Relaxed structures from a DFT study of the Au vacancy on Al-terminated P21/m AuAl(001)

They can include metastable forms and reference structures, such as a clean host or a free molecule. Learned potentials proposed many of the starting structures, and made any amorphous part.

A slab (Al42Au35), relaxed in r2SCAN with the first 30 atoms held:
77
Lattice="10.2602 -6.3307 0 10.2602 6.3307 0 0 0 25" pbc="T T F"
Al 7.695 -3.153 6.5
Al 11.115 -3.153 6.5
Al 14.535 -3.153 6.5
Al 7.695 3.178 6.5
Al 11.115 3.178 6.5
Al 14.535 3.178 6.5
Al 2.565 0.207 7.404
Al 5.985 0.207 7.404
Al 9.405 0.207 7.404
Al 12.825 0.207 7.404
Al 16.245 0.207 7.404
Al 19.665 0.207 7.404
Au 5.985 -2.21 8.419
Au 9.405 -2.21 8.419
Au 12.825 -2.21 8.419
Au 16.245 -2.21 8.419
Au 9.405 4.121 8.419
Au 12.825 4.121 8.419
Au 7.695 -4.614 8.666
Au 11.115 -4.614 8.666
Au 4.275 1.717 8.666
Au 7.695 1.717 8.666
Au 11.115 1.717 8.666
Au 14.535 1.717 8.666
Al 4.275 -0.7 9.682
Al 7.695 -0.7 9.682
Al 11.115 -0.7 9.682
Al 14.535 -0.7 9.682
Al 17.955 -0.7 9.682
Al 11.115 5.631 9.682
Al 9.399 -3.737 10.587
Al 12.788 -3.749 10.584
Al 16.252 2.544 10.59
Al 5.991 2.607 10.562
Al 9.456 2.6 10.587
Al 12.827 2.66 10.616
Au 5.957 -1.415 11.639
Au 11.083 -5.323 11.717
Au 9.405 -1.376 11.687
Au 12.824 -1.384 11.655
Au 4.288 1.022 11.657
Au 7.693 0.998 11.692
Au 11.143 1.037 11.741
Au 14.522 1.006 11.708
Au 17.99 0.986 11.71
Au 9.487 4.958 11.708
Au 16.223 -1.403 11.753
Au 2.538 -1.35 11.841
Al 7.754 3.363 12.707
Al 11.101 -2.961 12.828
Al 7.667 -2.921 12.831
Al 14.528 -2.952 12.854
Al 14.516 3.332 12.861
Al 11.146 3.381 12.978
Al 5.832 0.25 13.662
Al 9.424 0.339 13.724
Al 12.866 0.317 13.738
Al 2.63 1.02 13.698
Al 16.451 0.152 13.817
Al 19.232 0.128 13.974
Au 12.77 -2.284 14.774
Au 9.436 -2.147 14.831
Au 7.575 1.709 14.806
Au 9.228 4.058 14.817
Au 10.737 -4.648 14.855
Au 7.524 -4.286 14.908
Au 5.725 -2.078 14.892
Au 14.727 1.592 14.898
Au 11.135 1.712 15.005
Au 12.989 3.862 14.971
Au 4.612 2.043 15.067
Al 16.769 -2.303 15.176
Al 11.23 5.559 15.386
Al 14.634 -0.85 15.686
Al 7.624 -0.669 15.709
Al 3.985 -0.406 15.73
Al 11.154 -0.654 15.848

A slab (Al42Au35), relaxed in r2SCAN with the first 30 atoms held:
77
Lattice="10.2602 -6.3307 0 10.2602 6.3307 0 0 0 25" pbc="T T F"
Al 7.695 -3.153 6.5
Al 11.115 -3.153 6.5
Al 14.535 -3.153 6.5
Al 7.695 3.178 6.5
Al 11.115 3.178 6.5
Al 14.535 3.178 6.5
Al 2.565 0.207 7.404
Al 5.985 0.207 7.404
Al 9.405 0.207 7.404
Al 12.825 0.207 7.404
Al 16.245 0.207 7.404
Al 19.665 0.207 7.404
Au 5.985 -2.21 8.419
Au 9.405 -2.21 8.419
Au 12.825 -2.21 8.419
Au 16.245 -2.21 8.419
Au 9.405 4.121 8.419
Au 12.825 4.121 8.419
Au 7.695 -4.614 8.666
Au 11.115 -4.614 8.666
Au 4.275 1.717 8.666
Au 7.695 1.717 8.666
Au 11.115 1.717 8.666
Au 14.535 1.717 8.666
Al 4.275 -0.7 9.682
Al 7.695 -0.7 9.682
Al 11.115 -0.7 9.682
Al 14.535 -0.7 9.682
Al 17.955 -0.7 9.682
Al 11.115 5.631 9.682
Al 12.871 -3.802 10.57
Al 9.392 -3.724 10.598
Al 6.011 2.594 10.603
Al 9.401 2.561 10.559
Al 12.834 2.57 10.606
Al 16.243 2.625 10.583
Au 12.804 -1.452 11.627
Au 9.424 4.941 11.627
Au 11.136 -5.303 11.707
Au 2.609 -1.388 11.705
Au 5.955 -1.379 11.71
Au 9.396 -1.364 11.702
Au 7.719 0.996 11.742
Au 11.083 0.986 11.713
Au 14.592 1.004 11.719
Au 17.938 1.007 11.691
Au 16.301 -1.366 11.785
Au 4.318 1.003 11.769
Al 7.68 -2.976 12.801
Al 14.584 -2.942 12.767
Al 11.124 3.348 12.789
Al 7.76 3.39 12.804
Al 11.066 -2.917 12.872
Al 14.525 3.378 12.942
Al 12.833 0.245 13.574
Al 19.686 0.321 13.637
Al 2.46 0.406 13.764
Al 6.368 0.064 13.95
Al 15.864 0.381 13.964
Al 9.149 0.46 13.991
Au 9.201 -2.05 14.74
Au 7.637 -4.696 14.814
Au 6.103 -2.336 14.826
Au 4.465 1.62 14.768
Au 9.511 4.137 14.8
Au 12.553 4.302 14.84
Au 11.142 1.72 14.855
Au 7.368 2.207 14.947
Au 11.009 -4.395 14.99
Al 12.99 -2.708 15.108
Au 15.606 -1.985 15.106
Au 14.177 1.955 15.089
Al 17.821 -0.853 15.552
Al 4.293 -0.786 15.606
Al 11.168 -0.744 15.66
Al 0.685 -0.414 15.938
Al 13.849 -0.344 16.105

A slab (Al42Au35), relaxed in r2SCAN with the first 30 atoms held:
77
Lattice="10.2602 -6.3307 0 10.2602 6.3307 0 0 0 25" pbc="T T F"
Al 7.695 -3.153 6.5
Al 11.115 -3.153 6.5
Al 14.535 -3.153 6.5
Al 7.695 3.178 6.5
Al 11.115 3.178 6.5
Al 14.535 3.178 6.5
Al 2.565 0.207 7.404
Al 5.985 0.207 7.404
Al 9.405 0.207 7.404
Al 12.825 0.207 7.404
Al 16.245 0.207 7.404
Al 19.665 0.207 7.404
Au 5.985 -2.21 8.419
Au 9.405 -2.21 8.419
Au 12.825 -2.21 8.419
Au 16.245 -2.21 8.419
Au 9.405 4.121 8.419
Au 12.825 4.121 8.419
Au 7.695 -4.614 8.666
Au 11.115 -4.614 8.666
Au 4.275 1.717 8.666
Au 7.695 1.717 8.666
Au 11.115 1.717 8.666
Au 14.535 1.717 8.666
Al 4.275 -0.7 9.682
Al 7.695 -0.7 9.682
Al 11.115 -0.7 9.682
Al 14.535 -0.7 9.682
Al 17.955 -0.7 9.682
Al 11.115 5.631 9.682
Al 12.865 -3.805 10.544
Al 9.453 -3.755 10.602
Al 5.998 2.547 10.623
Al 9.325 2.483 10.584
Al 12.824 2.51 10.598
Al 16.186 2.641 10.563
Au 12.76 -1.451 11.61
Au 9.432 4.874 11.563
Au 11.197 -5.339 11.716
Au 2.608 -1.45 11.675
Au 5.887 -1.38 11.691
Au 14.594 0.983 11.695
Au 17.892 0.991 11.666
Au 9.362 -1.403 11.783
Au 16.284 -1.395 11.783
Au 7.642 0.95 11.809
Au 4.234 0.986 11.845
Au 11.005 0.992 11.813
Al 7.655 -3.017 12.716
Al 14.511 -2.91 12.725
Al 11.193 3.36 12.785
Al 11.088 -2.969 12.905
Al 7.716 3.403 12.885
Al 14.502 3.361 12.987
Al 12.824 0.249 13.506
Al 19.74 0.305 13.486
Al 16.7 0.481 13.937
Al 5.726 0.248 14.125
Al 8.353 -0.753 14.284
Al 3.161 1.095 14.273
Al 10.237 1.401 14.618
Au 6.279 -2.309 14.707
Au 9.627 4.081 14.714
Au 10.86 -1.07 14.843
Au 14.614 1.558 14.836
Au 7.674 1.742 14.792
Au 11.124 -4.559 14.998
Au 8.214 -4.245 15
Au 3.735 -1.246 15.012
Au 4.947 2.836 15.066
Au 12.2 2.92 15.295
Al 12.82 -2.587 15.359
Au 17.277 -1.575 15.377
Al 1.319 -0.767 15.55
Al 14.937 -0.871 15.832
Al 19.28 -0.042 16.154
Al 12.591 0.415 16.205

A slab (Al42Au35), relaxed in r2SCAN with the first 30 atoms held:
77
Lattice="10.2602 -6.3307 0 10.2602 6.3307 0 0 0 25" pbc="T T F"
Al 7.695 -3.153 6.5
Al 11.115 -3.153 6.5
Al 14.535 -3.153 6.5
Al 7.695 3.178 6.5
Al 11.115 3.178 6.5
Al 14.535 3.178 6.5
Al 2.565 0.207 7.404
Al 5.985 0.207 7.404
Al 9.405 0.207 7.404
Al 12.825 0.207 7.404
Al 16.245 0.207 7.404
Al 19.665 0.207 7.404
Au 5.985 -2.21 8.419
Au 9.405 -2.21 8.419
Au 12.825 -2.21 8.419
Au 16.245 -2.21 8.419
Au 9.405 4.121 8.419
Au 12.825 4.121 8.419
Au 7.695 -4.614 8.666
Au 11.115 -4.614 8.666
Au 4.275 1.717 8.666
Au 7.695 1.717 8.666
Au 11.115 1.717 8.666
Au 14.535 1.717 8.666
Al 4.275 -0.7 9.682
Al 7.695 -0.7 9.682
Al 11.115 -0.7 9.682
Al 14.535 -0.7 9.682
Al 17.955 -0.7 9.682
Al 11.115 5.631 9.682
Al 12.826 -3.806 10.556
Al 6.03 -3.674 10.605
Al 9.327 -3.709 10.6
Al 12.826 2.501 10.588
Al 6.064 2.621 10.6
Al 9.359 2.657 10.604
Au 2.565 -1.432 11.562
Au 12.826 -1.445 11.642
Au 11.062 -5.323 11.679
Au 9.347 -1.367 11.712
Au 16.301 -1.366 11.714
Au 4.329 1.007 11.679
Au 11.023 0.994 11.683
Au 14.628 0.994 11.686
Au 6.004 -1.357 11.787
Au 7.71 1.037 11.762
Au 17.942 1.037 11.758
Au 9.387 4.975 11.786
Al 11.086 -2.963 12.752
Al 14.564 -2.965 12.753
Al 11.136 3.343 12.84
Al 14.514 3.344 12.842
Al 7.67 -2.927 12.964
Al 7.722 3.404 12.96
Al 2.564 0.26 13.538
Al 12.824 0.339 13.501
Al 9.419 -5.807 13.818
Al 5.963 0.518 13.82
Al 9.851 0.084 13.959
Al 15.78 0.067 13.969
Au 9.545 -2.314 14.799
Au 16.112 -2.329 14.802
Au 8.04 1.638 14.844
Au 17.592 1.631 14.838
Au 12.823 4.254 14.771
Au 11.336 -4.446 14.886
Au 5.812 -2.152 14.855
Au 4.049 1.883 14.889
Au 9.578 4.174 14.853
Al 12.825 -2.249 15.049
Au 11.261 1.843 15.021
Au 14.393 1.848 15.025
Al 7.736 -0.794 15.603
Al 17.915 -0.798 15.599
Al 0.953 -0.462 15.823
Al 4.17 -0.464 15.826
Al 12.829 0.117 16.144

A slab (Al42Au35), relaxed in r2SCAN with the first 30 atoms held:
77
Lattice="10.2602 -6.3307 0 10.2602 6.3307 0 0 0 25" pbc="T T F"
Al 7.695 -3.153 6.5
Al 11.115 -3.153 6.5
Al 14.535 -3.153 6.5
Al 7.695 3.178 6.5
Al 11.115 3.178 6.5
Al 14.535 3.178 6.5
Al 2.565 0.207 7.404
Al 5.985 0.207 7.404
Al 9.405 0.207 7.404
Al 12.825 0.207 7.404
Al 16.245 0.207 7.404
Al 19.665 0.207 7.404
Au 5.985 -2.21 8.419
Au 9.405 -2.21 8.419
Au 12.825 -2.21 8.419
Au 16.245 -2.21 8.419
Au 9.405 4.121 8.419
Au 12.825 4.121 8.419
Au 7.695 -4.614 8.666
Au 11.115 -4.614 8.666
Au 4.275 1.717 8.666
Au 7.695 1.717 8.666
Au 11.115 1.717 8.666
Au 14.535 1.717 8.666
Al 4.275 -0.7 9.682
Al 7.695 -0.7 9.682
Al 11.115 -0.7 9.682
Al 14.535 -0.7 9.682
Al 17.955 -0.7 9.682
Al 11.115 5.631 9.682
Al 9.419 -3.76 10.599
Al 12.825 -3.568 10.647
Al 5.971 2.571 10.599
Al 9.386 2.612 10.56
Al 12.825 2.602 10.609
Al 16.265 2.612 10.56
Au 5.975 -1.389 11.642
Au 11.054 1.01 11.647
Au 14.596 1.01 11.647
Au 9.415 4.941 11.642
Au 11.18 -5.294 11.694
Au 2.565 -1.383 11.743
Au 9.421 -1.406 11.662
Au 16.229 -1.406 11.662
Au 4.21 1.036 11.694
Au 7.725 1.013 11.702
Au 17.925 1.013 11.702
Au 12.826 -1.342 12.108
Al 7.716 -2.957 12.868
Al 11.088 -2.979 12.93
Al 14.563 -2.98 12.93
Al 7.674 3.374 12.868
Al 11.084 3.357 12.868
Al 14.567 3.357 12.869
Al 6.061 0.252 13.645
Al 19.589 0.251 13.645
Al 12.826 0.899 13.582
Al 9.381 0.238 13.743
Al 16.269 0.237 13.743
Al 2.565 0.443 13.777
Au 12.825 4.051 14.795
Au 10.924 -4.642 14.949
Au 6.047 -2.213 14.857
Au 9.485 -2.198 14.865
Au 16.165 -2.198 14.865
Au 9.344 4.118 14.857
Au 7.715 -4.588 14.95
Au 4.467 1.688 14.95
Au 7.675 1.743 14.95
Au 10.934 1.746 14.98
Au 14.716 1.746 14.981
Al 11.517 -0.83 15.409
Al 14.133 -0.831 15.408
Al 4.267 -0.706 15.764
Al 7.714 -0.63 15.847
Al 17.937 -0.631 15.847
Al 11.124 5.625 15.764

A slab (Al42Au35), relaxed in r2SCAN with the first 30 atoms held:
77
Lattice="10.2602 -6.3307 0 10.2602 6.3307 0 0 0 25" pbc="T T F"
Al 7.695 -3.153 6.5
Al 11.115 -3.153 6.5
Al 14.535 -3.153 6.5
Al 7.695 3.178 6.5
Al 11.115 3.178 6.5
Al 14.535 3.178 6.5
Al 2.565 0.207 7.404
Al 5.985 0.207 7.404
Al 9.405 0.207 7.404
Al 12.825 0.207 7.404
Al 16.245 0.207 7.404
Al 19.665 0.207 7.404
Au 5.985 -2.21 8.419
Au 9.405 -2.21 8.419
Au 12.825 -2.21 8.419
Au 16.245 -2.21 8.419
Au 9.405 4.121 8.419
Au 12.825 4.121 8.419
Au 7.695 -4.614 8.666
Au 11.115 -4.614 8.666
Au 4.275 1.717 8.666
Au 7.695 1.717 8.666
Au 11.115 1.717 8.666
Au 14.535 1.717 8.666
Al 4.275 -0.7 9.682
Al 7.695 -0.7 9.682
Al 11.115 -0.7 9.682
Al 14.535 -0.7 9.682
Al 17.955 -0.7 9.682
Al 11.115 5.631 9.682
Al 5.917 2.567 10.541
Al 9.46 -3.799 10.557
Al 12.844 -3.798 10.619
Al 9.451 2.574 10.613
Al 16.264 2.573 10.624
Al 12.874 2.676 10.561
Au 9.317 -1.419 11.642
Au 16.239 -1.423 11.575
Au 7.611 1.017 11.632
Au 2.53 -1.373 11.732
Au 5.996 -1.412 11.738
Au 12.886 -1.398 11.698
Au 11.276 1.021 11.672
Au 14.491 1.011 11.715
Au 18.038 0.991 11.705
Au 9.502 4.926 11.741
Au 4.315 0.984 11.75
Au 11.167 -5.321 11.893
Al 11.073 -2.886 12.705
Al 7.707 3.343 12.782
Al 14.498 3.356 12.835
Al 14.582 -2.95 12.877
Al 7.697 -3.009 12.952
Al 11.164 3.342 12.963
Al 9.436 0.486 13.374
Al 16.36 0.146 13.562
Al 5.918 0.341 13.839
Al 12.718 0.374 13.888
Al 19.635 0.52 13.873
Al 11.825 -4.754 14.566
Au 12.605 -2.181 14.771
Au 5.823 -2.14 14.808
Au 9.235 4.187 14.816
Au 9.682 -2.898 14.907
Au 16.435 -2.39 14.856
Au 14.746 1.538 14.863
Au 7.803 1.598 14.909
Au 4.1 1.824 14.876
Au 12.932 3.662 14.949
Au 7.429 -4.58 15.054
Au 10.862 1.721 15.061
Al 11.263 5.452 15.406
Al 7.963 -0.974 15.457
Al 3.857 -0.563 15.517
Al 14.593 -0.898 15.626
Al 10.756 -0.713 15.737
Al 17.84 -0.588 15.957

A slab (Al42Au35), relaxed in r2SCAN with the first 30 atoms held:
77
Lattice="10.2602 -6.3307 0 10.2602 6.3307 0 0 0 25" pbc="T T F"
Al 7.695 -3.153 6.5
Al 11.115 -3.153 6.5
Al 14.535 -3.153 6.5
Al 7.695 3.178 6.5
Al 11.115 3.178 6.5
Al 14.535 3.178 6.5
Al 2.565 0.207 7.404
Al 5.985 0.207 7.404
Al 9.405 0.207 7.404
Al 12.825 0.207 7.404
Al 16.245 0.207 7.404
Al 19.665 0.207 7.404
Au 5.985 -2.21 8.419
Au 9.405 -2.21 8.419
Au 12.825 -2.21 8.419
Au 16.245 -2.21 8.419
Au 9.405 4.121 8.419
Au 12.825 4.121 8.419
Au 7.695 -4.614 8.666
Au 11.115 -4.614 8.666
Au 4.275 1.717 8.666
Au 7.695 1.717 8.666
Au 11.115 1.717 8.666
Au 14.535 1.717 8.666
Al 4.275 -0.7 9.682
Al 7.695 -0.7 9.682
Al 11.115 -0.7 9.682
Al 14.535 -0.7 9.682
Al 17.955 -0.7 9.682
Al 11.115 5.631 9.682
Al 9.372 -3.714 10.566
Al 12.843 -3.696 10.598
Al 6.045 2.565 10.569
Al 9.401 2.602 10.612
Al 12.815 2.555 10.569
Al 16.252 2.603 10.609
Au 2.568 -1.403 11.603
Au 16.245 -1.394 11.605
Au 11.1 -5.33 11.687
Au 6.029 -1.376 11.743
Au 9.347 -1.364 11.698
Au 4.318 1.02 11.666
Au 11.112 0.993 11.702
Au 14.512 0.994 11.707
Au 17.986 1.03 11.729
Au 9.411 4.963 11.747
Au 7.714 1.009 11.757
Au 12.861 -1.4 11.917
Al 11.043 -2.988 12.7
Al 7.684 3.379 12.834
Al 11.136 3.416 12.834
Al 14.54 3.352 12.8
Al 14.619 -2.977 12.867
Al 7.694 -2.932 12.962
Al 2.684 0.275 13.595
Al 16.245 0.29 13.633
Al 5.88 0.508 13.811
Al 19.535 0.468 13.837
Al 9.785 0.162 13.9
Al 12.647 0.377 13.9
Au 11.261 -4.593 14.813
Au 9.692 -2.232 14.834
Au 16.325 -2.235 14.824
Au 5.799 -2.083 14.836
Au 7.93 1.665 14.8
Au 13.006 4.192 14.822
Au 14.537 1.719 14.879
Au 11.042 2.102 14.935
Au 9.21 4.298 14.878
Au 7.449 -4.467 15.041
Al 12.485 -2.265 14.995
Au 4.04 1.974 15.003
Al 7.77 -0.781 15.566
Al 14.523 -0.702 15.704
Al 11.159 5.659 15.657
Al 4.219 -0.402 15.935
Al 17.791 -0.494 15.953

A slab (Al42Au35), relaxed in r2SCAN with the first 30 atoms held:
77
Lattice="10.2602 -6.3307 0 10.2602 6.3307 0 0 0 25" pbc="T T F"
Al 7.695 -3.153 6.5
Al 11.115 -3.153 6.5
Al 14.535 -3.153 6.5
Al 7.695 3.178 6.5
Al 11.115 3.178 6.5
Al 14.535 3.178 6.5
Al 2.565 0.207 7.404
Al 5.985 0.207 7.404
Al 9.405 0.207 7.404
Al 12.825 0.207 7.404
Al 16.245 0.207 7.404
Al 19.665 0.207 7.404
Au 5.985 -2.21 8.419
Au 9.405 -2.21 8.419
Au 12.825 -2.21 8.419
Au 16.245 -2.21 8.419
Au 9.405 4.121 8.419
Au 12.825 4.121 8.419
Au 7.695 -4.614 8.666
Au 11.115 -4.614 8.666
Au 4.275 1.717 8.666
Au 7.695 1.717 8.666
Au 11.115 1.717 8.666
Au 14.535 1.717 8.666
Al 4.275 -0.7 9.682
Al 7.695 -0.7 9.682
Al 11.115 -0.7 9.682
Al 14.535 -0.7 9.682
Al 17.955 -0.7 9.682
Al 11.115 5.631 9.682
Al 12.84 -3.767 10.57
Al 9.392 -3.75 10.575
Al 5.941 2.514 10.595
Al 9.415 2.589 10.591
Al 12.812 2.601 10.595
Al 16.274 2.561 10.588
Au 12.84 -1.428 11.628
Au 16.236 -1.441 11.619
Au 11.118 -5.33 11.719
Au 5.992 -1.41 11.655
Au 9.375 -1.393 11.663
Au 7.705 0.997 11.71
Au 11.117 1.014 11.726
Au 14.543 0.993 11.705
Au 17.973 0.999 11.718
Au 9.443 4.939 11.686
Au 2.545 -1.427 11.778
Au 4.192 0.977 11.798
Al 11.045 -2.98 12.807
Al 14.545 3.331 12.798
Al 7.723 3.352 12.813
Al 14.581 -2.969 12.917
Al 7.656 -2.939 12.925
Al 11.122 3.377 12.948
Al 16.43 0.135 13.675
Al 5.812 0.167 13.726
Al 12.814 0.212 13.652
Al 9.429 0.293 13.725
Al 19.937 0.284 13.827
Al 2.294 1.264 13.952
Au 12.658 -2.406 14.724
Au 9.485 -2.249 14.811
Au 14.665 1.494 14.828
Au 7.58 1.559 14.85
Au 9.312 3.944 14.843
Au 7.827 -4.604 14.858
Au 5.558 -2.211 14.947
Au 16.502 -2.237 14.899
Au 11.189 1.716 14.972
Au 11.67 5.44 15.02
Au 4.511 1.88 15.098
Al 13.117 3.38 15.472
Al 14.518 -0.92 15.635
Al 7.59 -0.879 15.663
Al 3.827 -0.444 15.685
Al 11.163 -0.674 15.84
Al 18.123 -0.567 15.882

A slab (Al42Au35), relaxed in r2SCAN with the first 30 atoms held:
77
Lattice="10.2602 -6.3307 0 10.2602 6.3307 0 0 0 25" pbc="T T F"
Al 7.695 -3.153 6.5
Al 11.115 -3.153 6.5
Al 14.535 -3.153 6.5
Al 7.695 3.178 6.5
Al 11.115 3.178 6.5
Al 14.535 3.178 6.5
Al 2.565 0.207 7.404
Al 5.985 0.207 7.404
Al 9.405 0.207 7.404
Al 12.825 0.207 7.404
Al 16.245 0.207 7.404
Al 19.665 0.207 7.404
Au 5.985 -2.21 8.419
Au 9.405 -2.21 8.419
Au 12.825 -2.21 8.419
Au 16.245 -2.21 8.419
Au 9.405 4.121 8.419
Au 12.825 4.121 8.419
Au 7.695 -4.614 8.666
Au 11.115 -4.614 8.666
Au 4.275 1.717 8.666
Au 7.695 1.717 8.666
Au 11.115 1.717 8.666
Au 14.535 1.717 8.666
Al 4.275 -0.7 9.682
Al 7.695 -0.7 9.682
Al 11.115 -0.7 9.682
Al 14.535 -0.7 9.682
Al 17.955 -0.7 9.682
Al 11.115 5.631 9.682
Al 9.56 -3.73 10.638
Al 12.67 -3.73 10.638
Al 5.969 2.545 10.555
Al 16.261 2.545 10.555
Al 9.474 2.622 10.591
Al 12.757 2.622 10.591
Au 5.997 -1.396 11.564
Au 16.234 -1.396 11.565
Au 2.536 -1.372 11.721
Au 4.202 1.014 11.653
Au 7.75 1.01 11.651
Au 14.48 1.01 11.651
Au 18.029 1.014 11.653
Au 9.434 4.959 11.721
Au 9.505 -1.394 11.752
Au 12.725 -1.394 11.752
Au 11.115 1.038 11.806
Au 11.115 -5.27 12.146
Al 7.72 -2.962 12.758
Al 14.511 -2.963 12.757
Al 7.66 3.359 12.768
Al 14.571 3.359 12.767
Al 11.115 3.435 12.937
Al 11.115 -2.931 13.24
Al 5.978 0.382 13.543
Al 16.253 0.382 13.543
Al 2.655 0.344 13.839
Al 19.576 0.344 13.84
Al 9.246 0.449 13.777
Al 12.984 0.449 13.777
Au 6.015 -2.062 14.642
Au 16.215 -2.062 14.643
Au 9.111 -1.984 14.836
Au 13.119 -1.984 14.835
Au 7.649 -4.443 14.912
Au 11.115 1.771 14.909
Au 4.322 1.888 14.912
Au 9.003 4.317 14.855
Au 13.226 4.316 14.854
Au 7.518 1.88 14.974
Au 14.712 1.879 14.974
Al 11.115 -0.716 15.611
Al 4.58 -0.376 15.956
Al 7.397 -0.403 15.984
Al 14.833 -0.403 15.984
Al 17.649 -0.375 15.957
Al 11.115 4.118 16.013

A slab (Al42Au35), relaxed in r2SCAN with the first 30 atoms held:
77
Lattice="10.2602 -6.3307 0 10.2602 6.3307 0 0 0 25" pbc="T T F"
Al 7.695 -3.153 6.5
Al 11.115 -3.153 6.5
Al 14.535 -3.153 6.5
Al 7.695 3.178 6.5
Al 11.115 3.178 6.5
Al 14.535 3.178 6.5
Al 2.565 0.207 7.404
Al 5.985 0.207 7.404
Al 9.405 0.207 7.404
Al 12.825 0.207 7.404
Al 16.245 0.207 7.404
Al 19.665 0.207 7.404
Au 5.985 -2.21 8.419
Au 9.405 -2.21 8.419
Au 12.825 -2.21 8.419
Au 16.245 -2.21 8.419
Au 9.405 4.121 8.419
Au 12.825 4.121 8.419
Au 7.695 -4.614 8.666
Au 11.115 -4.614 8.666
Au 4.275 1.717 8.666
Au 7.695 1.717 8.666
Au 11.115 1.717 8.666
Au 14.535 1.717 8.666
Al 4.275 -0.7 9.682
Al 7.695 -0.7 9.682
Al 11.115 -0.7 9.682
Al 14.535 -0.7 9.682
Al 17.955 -0.7 9.682
Al 11.115 5.631 9.682
Al 12.824 -3.82 10.569
Al 9.428 -3.727 10.593
Al 6.026 2.549 10.581
Al 12.746 2.495 10.575
Al 9.426 2.584 10.614
Al 16.247 2.566 10.587
Au 2.619 -1.457 11.585
Au 12.772 -1.468 11.593
Au 16.273 -1.395 11.627
Au 5.898 -1.447 11.689
Au 9.404 -1.393 11.744
Au 4.302 0.984 11.73
Au 7.721 0.978 11.714
Au 14.501 1.006 11.695
Au 17.982 0.99 11.719
Au 11.105 -5.317 11.756
Au 9.382 4.94 11.76
Au 11.045 0.993 11.93
Al 7.712 -2.998 12.772
Al 14.539 -2.972 12.756
Al 11.18 3.399 12.808
Al 7.635 3.424 12.904
Al 11.108 -2.899 12.969
Al 14.542 3.296 12.997
Al 12.969 0.074 13.629
Al 2.577 0.117 13.659
Al 6.107 0.295 13.728
Al 15.951 0.262 13.702
Al 9.572 -5.875 13.817
Al 8.671 -0.76 14.299
Al 10.386 1.423 14.588
Au 6.532 -2.041 14.812
Au 4.27 1.602 14.834
Au 17.831 1.589 14.788
Au 7.885 1.788 14.757
Au 9.673 4.085 14.834
Au 15.944 -2.178 14.882
Au 12.74 4.088 14.93
Au 11.465 -4.491 15.008
Au 11.09 -1.166 14.977
Au 15.102 2.163 15.328
Al 13.236 -2.558 15.39
Al 17.976 -0.855 15.54
Al 4.43 -0.862 15.658
Au 12.549 1.358 15.783
Al 0.915 -0.521 15.959
Al 14.547 -0.296 16.062

A slab (Al56Au47), relaxed in r2SCAN with the first 40 atoms held:
103
Lattice="13.6802 0 0 6.8401 12.6613 0 0 0 25" pbc="T T F"
Al 4.275 3.178 6.5
Al 7.695 3.178 6.5
Al 11.115 3.178 6.5
Al 14.535 3.178 6.5
Al 7.695 9.508 6.5
Al 11.115 9.508 6.5
Al 14.535 9.508 6.5
Al 17.955 9.508 6.5
Al 2.565 0.207 7.404
Al 5.985 0.207 7.404
Al 9.405 0.207 7.404
Al 12.825 0.207 7.404
Al 5.985 6.538 7.404
Al 9.405 6.538 7.404
Al 12.825 6.538 7.404
Al 16.245 6.538 7.404
Au 2.565 4.121 8.419
Au 5.985 4.121 8.419
Au 9.405 4.121 8.419
Au 12.825 4.121 8.419
Au 5.985 10.452 8.419
Au 9.405 10.452 8.419
Au 12.825 10.452 8.419
Au 16.245 10.452 8.419
Au 4.275 1.717 8.666
Au 7.695 1.717 8.666
Au 11.115 1.717 8.666
Au 14.535 1.717 8.666
Au 7.695 8.048 8.666
Au 11.115 8.048 8.666
Au 14.535 8.048 8.666
Au 17.955 8.048 8.666
Al 4.275 5.631 9.682
Al 7.695 5.631 9.682
Al 11.115 5.631 9.682
Al 14.535 5.631 9.682
Al 7.695 11.962 9.682
Al 11.115 11.962 9.682
Al 14.535 11.962 9.682
Al 17.955 11.962 9.682
Al 5.978 2.599 10.609
Al 9.385 2.578 10.582
Al 2.591 2.682 10.601
Al 12.792 2.651 10.598
Al 5.965 8.874 10.591
Al 9.433 8.917 10.6
Al 12.801 8.921 10.596
Al 16.245 8.975 10.617
Au 9.423 4.933 11.648
Au 19.674 11.244 11.599
Au 0.866 1.038 11.657
Au 4.234 1.028 11.719
Au 7.682 0.998 11.71
Au 11.1 1.013 11.704
Au 5.967 4.972 11.705
Au 4.235 7.345 11.717
Au 7.712 7.337 11.702
Au 14.532 7.336 11.702
Au 9.364 11.278 11.681
Au 12.774 11.288 11.69
Au 12.757 4.976 11.788
Au 11.133 7.347 11.762
Au 16.254 11.303 11.839
Au 16.266 4.971 11.879
Al 7.702 3.371 12.827
Al 14.493 3.368 12.777
Al 14.49 9.737 12.783
Al 4.322 3.386 12.903
Al 11.092 3.363 12.893
Al 7.69 9.68 12.882
Al 11.032 9.721 12.894
Al 17.981 9.692 12.873
Al 12.848 0.323 13.591
Al 2.448 0.319 13.73
Al 5.939 0.333 13.719
Al 9.376 6.559 13.708
Al 6.007 6.783 13.704
Al 9.801 0.444 13.939
Al 13.093 7.08 13.925
Al 15.784 6.328 14.131
Au 7.776 1.661 14.815
Au 6.108 4.023 14.845
Au 9.402 4.102 14.835
Au 13.645 4.689 14.839
Au 17.725 7.945 14.804
Au 5.997 10.396 14.76
Au 12.755 10.461 14.803
Au 4.187 1.778 14.907
Au 11.005 8.067 14.904
Au 9.312 10.508 14.908
Au 14.449 1.843 14.961
Au 7.8 8.07 14.976
Au 14.936 8.629 14.958
Au 11.425 2.055 15.092
Au 16.814 10.753 15.113
Al 2.458 3.768 15.189
Al 11.355 5.518 15.507
Al 4.331 5.581 15.642
Al 14.662 11.869 15.588
Al 7.679 5.702 15.835
Al 11.059 12.055 15.804
Al 7.599 12.098 15.883
Al 18.557 12.368 16.094
